Relaxed crystal structures

Cs2Hg3I8·H2O (Cm), relaxed in r2SCAN+rVV10:
{"group": "Cm", "cell": {"a": 7.401, "b": 21.711, "c": 7.627, "beta": 107.64}, "sites": [["Cs", "4b", 0, 0.1235, 0], ["Hg", "2a", 0.2381, 0, 0.5644], ["Hg", "4b", 0.3557, 0.1955, 0.6395], ["O", "2a", 0.8172, 0, 0.807], ["H", "2a", 0.6923, 0, 0.8236], ["H", "2a", 0.7925, 0, 0.6747], ["I", "2a", 0.371, 0, 0.9393], ["I", "2a", 0.8808, 0, 0.3265], ["I", "4b", 0.0091, 0.3045, 1.0119], ["I", "4b", 0.4545, 0.0976, 0.444], ["I", "4b", 0.4495, 0.3103, 0.4946]]}

CsI·2H2O (P4mm), relaxed in r2SCAN+rVV10:
{"group": "P4mm", "cell": {"a": 5.215, "c": 5.629}, "sites": [["I", "1a", 0, 0, 0], ["Cs", "1b", 0.5, 0.5, 0.2515], ["O", "2c", 0.5, 0, 0.5638], ["H", "4e", 0.3539, 0, 0.6712]]}

CsOH·4H2O (P1), relaxed in r2SCAN+rVV10:
{"group": "P1", "cell": {"a": 4.947, "b": 4.678, "c": 6.514, "alpha": 69.84, "beta": 97.64, "gamma": 97.83}, "sites": [["O", "1a", 0, 0, 0], ["O", "1a", 0.0273, 0.2289, 0.4628], ["O", "1a", 0.4502, 0.7031, 0.5112], ["O", "1a", 0.934, 0.6029, 0.7833], ["O", "1a", 0.4694, 0.0268, 0.8022], ["Cs", "1a", 0.5138, 0.3865, 0.1794], ["H", "1a", 0.0169, 0.9361, 0.1582], ["H", "1a", 0.0093, 0.0259, 0.5713], ["H", "1a", 0.161, 0.3516, 0.5301], ["H", "1a", 0.6174, 0.6226, 0.5989], ["H", "1a", 0.3981, 0.8108, 0.6023], ["H", "1a", 0.9724, 0.3886, 0.8657], ["H", "1a", 0.961, 0.7215, 0.8865], ["H", "1a", 0.3218, 0.021, 0.8918], ["H", "1a", 0.6513, 0.028, 0.8851]]}

CsOH·4H2O (P1), relaxed in PBE:
{"group": "P1", "cell": {"a": 4.633, "b": 6.541, "c": 7.6, "alpha": 56.66, "beta": 101.31, "gamma": 105.35}, "sites": [["O", "1a", 0, 0, 0], ["O", "1a", 0.1982, 0.3619, 0.6065], ["O", "1a", 0.5972, 0.7028, 0.6826], ["O", "1a", 0.9491, 0.3867, 1.0089], ["O", "1a", 0.4466, -0.2085, 0.9624], ["Cs", "1a", 0.6088, 0.2804, 0.3802], ["H", "1a", 0.0767, 0.9042, 0.1452], ["H", "1a", 0.1442, 0.2277, 0.7528], ["H", "1a", 0.3308, 0.4959, 0.6259], ["H", "1a", 0.7352, 0.5887, 0.7856], ["H", "1a", 0.5194, 0.741, 0.7722], ["H", "1a", 0.9776, 0.2431, 0.9991], ["H", "1a", 1.1405, 0.504, 0.9848], ["H", "1a", 0.3022, -0.1166, 0.9567], ["H", "1a", 0.6614, -0.1211, 0.9815]]}

CsOH·4H2O (P1), relaxed in r2SCAN:
{"group": "P1", "cell": {"a": 5.003, "b": 5.021, "c": 6.427, "alpha": 67.46, "beta": 97.27, "gamma": 97.87}, "sites": [["O", "1a", 0, 0, 0], ["O", "1a", 0.0207, 0.3326, 0.48], ["O", "1a", 0.4553, 0.7179, 0.5315], ["O", "1a", 0.9194, 0.5799, 0.8151], ["O", "1a", 0.4722, 0.0164, 0.8125], ["Cs", "1a", 0.4897, 0.3722, 0.2004], ["H", "1a", 0.0081, 0.9043, 0.1621], ["H", "1a", -0.0207, 0.1772, 0.6207], ["H", "1a", 0.1603, 0.4606, 0.5268], ["H", "1a", 0.6216, 0.6352, 0.615], ["H", "1a", 0.4128, 0.8164, 0.6271], ["H", "1a", 0.9619, 0.379, 0.9023], ["H", "1a", 0.9621, 0.704, 0.9046], ["H", "1a", 0.3228, 0.0171, 0.8987], ["H", "1a", 0.6499, 0.0162, 0.899]]}

CsOH·4H2O (Cm), relaxed in r2SCAN+rVV10:
{"group": "Cm", "cell": {"a": 13.051, "b": 4.237, "c": 5.932, "beta": 109.2}, "sites": [["Cs", "2a", 0, 0, 0], ["O", "2a", 0.1296, 0, 0.6532], ["O", "2a", 0.379, 0, 0.6002], ["O", "2a", 0.5532, 0, 0.3953], ["O", "2a", 0.7522, 0, 0.9253], ["O", "2a", 0.7539, 0, 0.3798], ["H", "2a", 0.4892, 0, 0.445], ["H", "2a", 0.6793, 0, 0.3861], ["H", "2a", 0.749, 0, 0.2105], ["H", "4b", 0.0995, 0.1903, 0.5482], ["H", "4b", 0.2197, 0.3157, 0.8297], ["H", "4b", 0.3325, 0.1802, 0.5275]]}

CsOH·4H2O (P1), relaxed in r2SCAN+rVV10:
{"group": "P1", "cell": {"a": 6.196, "b": 4.231, "c": 5.962, "alpha": 69.44, "beta": 88.03, "gamma": 102.38}, "sites": [["O", "1a", 0, 0, 0], ["O", "1a", 0.6185, 1.132, 0.1261], ["O", "1a", 0.1051, 0.5134, 0.4003], ["O", "1a", 0.5094, 0.4571, 0.3973], ["O", "1a", -0.1252, 0.8296, 0.6146], ["Cs", "1a", 0.3831, 0.7065, -0.1652], ["H", "1a", 0.0256, 0.823, 0.1484], ["H", "1a", 0.8711, 1.0775, 0.0472], ["H", "1a", 0.5927, 1.2593, 0.2354], ["H", "1a", 0.5724, 0.8806, 0.2333], ["H", "1a", 0.2649, 0.4893, 0.4112], ["H", "1a", 1.0129, 0.274, 0.4537], ["H", "1a", 0.623, 0.5023, 0.4964], ["H", "1a", -0.0826, 0.8416, 0.7696], ["H", "1a", -0.031, 0.704, 0.5601]]}

CsOH·3H2O (Cm), relaxed in r2SCAN+rVV10:
{"group": "Cm", "cell": {"a": 10.421, "b": 4.875, "c": 4.953, "beta": 111.56}, "sites": [["O", "2a", 0, 0, 0], ["H", "2a", 0.0956, 0, 0.1343], ["Cs", "2a", 0.6777, 0, 0.8014], ["O", "2a", 0.2616, 0, 0.4642], ["H", "4b", 0.3145, 0.158, 0.4398], ["O", "2a", 0.8891, 0, 0.4533], ["H", "2a", 0.945, 0, 0.3314], ["H", "2a", 0.9504, 0, 0.6695], ["O", "2a", 0.4659, 0, 1.1881], ["H", "4b", 0.4711, 0.1674, 1.0801]]}
